Relaxed surfaces of NdLa5Al6O18 (P321)

Miller indices refer to the conventional cell with roughly a = 5.4 Å, c = 13.1 Å. A slab's termination, or an adsorbate's site, needn't be the most stable one. Unless it was free, the lattice is the bulk crystal's, which may come from another functional.

A (10-14) slab (24 Al, 20 La, 4 Nd and 72 O atoms), relaxed in r2SCAN:
120
Lattice="5.3632 0 0 0 22.7211 0 0 0 26.1772" pbc="T T F"
O 1.029 1.851 8.048
O 4.328 5.655 8.051
O 1.042 9.449 8.076
O 4.357 13.252 8.111
O 1.003 16.952 8.098
O 4.328 20.77 8.06
O 2.679 3.753 9.045
La 5.361 3.753 8.954
La 0.001 7.552 8.961
La 0.009 11.349 8.988
O 2.677 18.868 9.05
La 5.356 18.865 8.97
O 2.677 22.67 9.046
La 5.361 22.669 8.959
Al 2.472 1.849 9.148
O 2.684 7.554 9.059
O 2.684 11.345 9.085
O 2.69 15.104 9.097
Nd 5.361 15.107 9.091
Al 2.887 5.657 9.156
Al 2.483 9.451 9.18
Al 2.896 13.227 9.19
Al 2.466 16.978 9.178
Al 2.884 20.77 9.16
O 4.154 1.852 10.083
O 1.203 5.652 10.085
O 4.172 9.443 10.102
O 1.199 13.236 10.131
O 4.158 16.986 10.13
O 1.204 20.773 10.098
O 1.503 1.852 10.671
O 3.858 5.651 10.678
O 1.529 9.464 10.715
O 3.842 13.189 10.732
O 1.504 16.993 10.71
O 3.852 20.774 10.686
Al 5.342 1.854 11.715
La 2.679 3.75 11.729
O 5.36 3.753 11.707
Al 0.021 5.652 11.721
O 0.003 7.546 11.739
Al 5.348 9.438 11.741
O 5.359 15.102 11.728
O 5.361 18.891 11.743
Al 0.015 20.782 11.731
La 2.678 22.677 11.746
O 5.357 22.678 11.715
La 2.686 7.55 11.755
O 0.014 11.323 11.751
Nd 2.684 11.328 11.77
Al 0.021 13.203 11.759
La 2.681 15.099 11.786
Al 5.342 17.002 11.756
La 2.679 18.889 11.766
O 3.832 1.861 12.849
O 1.539 5.64 12.845
O 3.814 9.457 12.846
O 1.546 13.194 12.875
O 3.835 17 12.891
O 1.523 20.789 12.867
O 1.154 1.857 13.286
O 4.228 5.663 13.303
O 1.132 9.4 13.331
O 4.22 13.216 13.333
O 1.151 16.995 13.328
O 4.205 20.788 13.31
Al 2.66 1.854 14.421
La 0 3.757 14.391
O 2.677 3.755 14.449
Al 2.703 5.653 14.418
Nd 0.003 7.529 14.407
O 2.696 7.534 14.426
Al 2.666 9.419 14.437
La 0.004 11.307 14.422
O 2.685 11.311 14.438
La 5.361 15.107 14.448
La 5.359 18.901 14.432
Al 2.697 20.796 14.447
O 2.679 22.687 14.435
La 5.36 22.689 14.411
Al 2.703 13.204 14.456
O 2.678 15.104 14.47
Al 2.66 17.002 14.462
O 2.675 18.899 14.463
O 1.161 5.668 15.445
O 4.186 1.863 15.467
O 4.211 9.393 15.462
O 1.176 13.205 15.499
O 4.185 17.005 15.506
O 1.171 20.803 15.491
O 1.476 1.871 16.047
O 3.88 5.621 16.046
O 1.49 9.414 16.075
O 3.885 13.205 16.092
O 1.473 17.004 16.094
O 3.886 20.805 16.079
Al 5.148 1.878 16.999
Al 0.214 5.63 16.987
Al 5.165 9.406 16.997
Al 0.206 13.2 17.022
Al 5.154 17.007 17.029
Al 0.202 20.807 17.017
Nd 2.679 3.75 17.086
O 0.008 3.753 17.08
O 0.002 7.512 17.093
O 0.003 11.303 17.119
O 5.361 15.104 17.132
O 5.358 18.907 17.131
O 5.358 22.709 17.127
La 2.691 7.508 17.189
La 2.683 11.305 17.216
La 2.679 15.104 17.223
La 2.679 18.908 17.218
La 2.675 22.713 17.207
O 3.684 1.905 18.079
O 1.676 5.604 18.067
O 3.724 9.408 18.102
O 1.646 13.202 18.126
O 3.711 17.006 18.129
O 1.646 20.808 18.117

A (10-10) slab (18 Al, 15 La, 3 Nd and 54 O atoms), relaxed in r2SCAN:
90
Lattice="5.3632 0 0 0 13.0796 0 0 0 29.2872" pbc="T T F"
O 0.337 6.503 7.507
O 5.076 13.04 7.491
La 5.309 4.509 8.386
La 0.076 11.063 8.387
O 2.989 4.6 8.603
O 2.393 11.187 8.624
Al 0.004 1.148 8.676
Al 5.356 7.708 8.667
O 1.276 2.318 8.95
O 4.045 8.833 8.942
O 3.97 2.005 9.334
O 1.346 8.637 9.312
Al 2.656 3.267 9.872
Al 2.707 9.837 9.871
La 2.631 6.51 10.003
O 5.09 6.552 10.044
O 0.32 0.008 10.054
Nd 2.724 13.034 10.073
O 1.289 4.442 10.627
O 4.089 10.991 10.622
O 4.013 4.229 10.965
O 1.371 10.793 10.993
O 2.419 2.153 11.494
O 2.93 8.703 11.487
La 5.355 2.227 11.576
Al 5.341 5.436 11.57
La 0.007 8.781 11.578
Al 0.027 11.981 11.58
O 4.008 0.081 12.153
O 1.339 6.623 12.177
O 4.012 6.435 12.468
O 1.335 12.981 12.508
Al 2.682 1.086 13.088
O 0.224 4.369 13.125
La 2.686 4.354 13.077
Al 2.683 7.63 13.077
La 2.682 10.894 13.096
O 5.134 10.935 13.139
O 4.025 2.271 13.706
O 1.337 8.817 13.715
O 1.338 2.077 13.998
O 4.017 8.648 13.977
Nd 0.022 0 14.644
O 2.965 0 14.644
Al 5.362 3.261 14.643
O 2.457 6.54 14.644
La 5.354 6.54 14.644
Al 5.362 9.819 14.645
O 4.017 4.432 15.31
O 1.338 11.003 15.289
O 1.337 4.263 15.573
O 4.025 10.808 15.581
O 5.134 2.145 16.148
La 2.682 2.185 16.191
Al 2.683 5.449 16.21
O 0.224 8.71 16.162
La 2.686 8.726 16.21
Al 2.682 11.993 16.199
O 1.335 0.099 16.779
O 4.012 6.645 16.819
O 1.339 6.457 17.11
O 4.008 12.999 17.135
Al 0.027 1.098 17.707
La 0.007 4.299 17.709
Al 5.341 7.643 17.717
La 5.355 10.853 17.711
O 2.93 4.377 17.8
O 2.419 10.927 17.793
O 1.371 2.286 18.294
O 4.013 8.851 18.322
O 4.089 2.089 18.665
O 1.289 8.638 18.66
Nd 2.724 0.046 19.214
O 5.09 6.528 19.243
O 0.32 13.071 19.233
La 2.631 6.57 19.284
Al 2.707 3.243 19.416
Al 2.656 9.813 19.415
O 1.346 4.443 19.975
O 3.97 11.074 19.953
O 4.045 4.247 20.345
O 1.276 10.762 20.338
Al 5.356 5.372 20.62
Al 0.004 11.931 20.611
O 2.393 1.893 20.664
O 2.989 8.48 20.684
La 0.076 2.016 20.9
La 5.309 8.571 20.902
O 5.076 0.039 21.797
O 0.337 6.576 21.78

A (11-20) slab (24 Al, 20 La, 4 Nd and 72 O atoms), relaxed in r2SCAN with the first 48 atoms held:
120
Lattice="9.2894 0 0 0 13.0796 0 0 0 26.1991" pbc="T T F"
O 7.747 2.162 11.576
O 4.645 6.54 11.594
O 1.542 10.917 11.576
Nd 0 0 11.76
Al 6.193 1.083 11.76
La 3.096 2.169 11.76
Al 0 3.258 11.76
La 6.193 4.357 11.76
Al 3.096 5.446 11.76
La 0 6.54 11.76
Al 6.193 7.634 11.76
La 3.096 8.723 11.76
Al 0 9.821 11.76
La 6.193 10.911 11.76
Al 3.096 11.997 11.76
O 1.547 4.355 11.93
O 7.742 8.725 11.93
O 4.645 0 11.986
O 2.126 0 12.987
O 7.163 0 12.987
O 4.019 4.355 13.016
O 8.368 4.355 13.014
O 0.921 8.725 13.014
O 5.271 8.725 13.016
O 0.612 2.162 13.187
O 5.575 2.162 13.198
O 2.466 6.54 13.183
O 6.824 6.54 13.183
O 3.714 10.917 13.198
O 8.678 10.917 13.187
O 3.103 2.162 14.257
O 0 6.54 14.276
O 6.187 10.917 14.257
Nd 4.645 0 14.441
Al 1.548 1.083 14.441
La 7.741 2.169 14.441
Al 4.645 3.258 14.441
La 1.548 4.357 14.441
Al 7.741 5.446 14.441
La 4.645 6.54 14.441
Al 1.548 7.634 14.441
La 7.741 8.723 14.441
Al 4.645 9.821 14.441
La 1.548 10.911 14.441
Al 7.741 11.997 14.441
O 6.192 4.355 14.612
O 3.097 8.725 14.612
O 0 0 14.668
O 2.539 6.292 8.049
O 6.75 6.788 8.049
O 5.635 1.889 8.061
O 0.562 2.419 8.058
O 8.727 10.661 8.058
O 3.655 11.191 8.061
O 3.105 2.164 8.928
La 1.55 4.358 8.931
O 0 6.54 8.931
La 7.739 8.721 8.931
O 6.184 10.915 8.928
Nd 4.645 0 8.999
La 7.736 2.166 9.019
La 4.645 6.54 9.021
La 1.553 10.913 9.019
Al 4.752 3.058 9.144
O 6.194 4.345 9.114
Al 7.636 5.637 9.148
Al 1.653 7.443 9.148
O 3.095 8.735 9.114
Al 4.538 10.022 9.144
O 0 0 9.177
Al 1.453 1.279 9.161
Al 7.837 11.801 9.161
O 6.805 0.026 10.165
O 8.639 4.32 10.16
O 3.751 4.389 10.16
O 5.538 8.69 10.16
O 0.65 8.759 10.16
O 2.484 13.053 10.165
O 7.114 6.48 10.644
O 2.176 6.599 10.644
O 0.929 2.1 10.663
O 5.259 2.221 10.651
O 4.03 10.859 10.651
O 8.36 10.98 10.663
O 6.776 0.057 15.526
O 2.513 13.023 15.526
O 8.668 4.298 15.554
O 3.717 4.408 15.553
O 5.573 8.672 15.553
O 0.621 8.781 15.554
O 0.901 2.13 16.041
O 5.292 2.205 16.036
O 7.088 6.506 16.037
O 2.201 6.574 16.037
O 3.997 10.874 16.036
O 8.389 10.95 16.041
Al 6.302 0.889 17.045
Al 9.186 3.451 17.05
Al 3.202 5.255 17.05
Al 6.087 7.825 17.05
Al 0.103 9.628 17.05
Al 2.987 12.191 17.045
Nd 0 0 17.12
O 7.759 2.154 17.067
O 4.645 6.54 17.074
O 1.53 10.925 17.067
La 6.191 4.355 17.178
La 3.098 8.724 17.178
O 4.645 0 17.293
La 3.092 2.174 17.277
O 1.548 4.357 17.269
La 0 6.54 17.268
O 7.742 8.723 17.269
La 6.197 10.906 17.277
O 2.073 0.258 18.124
O 8.295 4.601 18.147
O 0.994 8.479 18.147
O 7.216 12.822 18.124
O 4.091 4.112 18.153
O 5.199 8.967 18.153

A (01-11) slab (18 Al, 15 La, 3 Nd and 54 O atoms), relaxed in r2SCAN with the first 33 atoms held:
90
Lattice="5.3632 0 0 -2.6816 13.8798 0 0 0 28.6106" pbc="T T F"
O 0.171 11.848 12.035
La 2.682 11.847 12.037
O 1.427 4.941 12.197
Al 0 6.179 12.407
O -1.425 7.422 12.629
La 2.682 0.547 12.764
O 5.179 0.555 12.767
O 1.255 7.521 12.908
Al 2.682 8.759 13.133
O -1.258 10 13.362
Nd 0 3.109 13.497
O 2.908 3.109 13.497
O 1.424 10.096 13.632
Al 0 11.338 13.86
O -1.427 12.576 14.086
O -0.184 5.662 14.226
La 2.682 5.67 14.23
O 1.256 12.675 14.364
Al 0 0.038 14.587
O 1.427 1.276 14.797
O 2.852 8.249 14.958
La 0 8.25 14.957
O 4.12 1.382 15.097
Al 2.682 2.606 15.318
O 1.228 3.82 15.5
O -0.166 10.826 15.685
La 2.682 10.826 15.685
O 3.909 3.951 15.87
Al 0 5.165 16.052
O 1.438 6.389 16.274
O -2.511 13.402 16.412
La 0 13.401 16.414
O -1.254 6.496 16.574
O 3.014 3.265 7.567
Al 2.664 4.83 8.186
O 1.222 5.83 8.31
O -0.215 13.233 8.414
O 4.028 5.887 8.567
La 2.824 12.966 8.602
Al 0.022 7.165 8.87
O 0.231 1.536 9.112
Nd 2.686 1.639 9.084
O 1.352 8.439 9.161
O -1.326 8.469 9.275
Al 2.65 9.688 9.567
O 1.433 11.129 9.635
La -0.037 4.132 9.811
O 2.451 4.17 9.917
O -1.399 11.122 9.851
Al 0.053 12.368 10.091
La 2.668 6.747 10.535
O 1.43 13.621 10.474
O 0.137 6.649 10.626
O -1.305 13.635 10.776
Al 0.002 1.079 10.948
O 3.915 2.291 11.132
La -0.013 9.319 11.162
O 2.543 9.33 11.353
O 1.247 2.381 11.52
Al 2.679 3.631 11.685
O 4.145 4.8 11.933
Al 2.672 7.738 16.752
O 1.278 9.005 17.039
La -0.001 2.1 17.099
O 2.506 2.175 17.233
O -1.42 9.051 17.339
Al -0.002 10.299 17.531
O 0.236 4.602 17.826
Nd 2.69 4.637 17.827
O 1.36 11.629 17.789
O -1.282 11.634 18.014
Al 2.698 12.869 18.223
O 4.008 0.306 18.483
O 2.444 7.201 18.546
La -0.028 7.271 18.603
O 1.298 0.313 18.714
Al 2.643 1.66 19.107
O 4.098 2.849 19.34
La 2.669 9.704 19.421
O 0.189 9.802 19.39
O 1.259 2.827 19.624
Al 0.035 4.246 19.588
O 4.002 5.457 19.792
La 0.059 12.41 19.898
O 2.542 12.42 20.149
O 1.199 5.543 20.168
Al 2.654 6.51 20.232
La -0.097 1.032 20.576
O 2.896 0.736 20.787
O 2.991 8.057 20.914
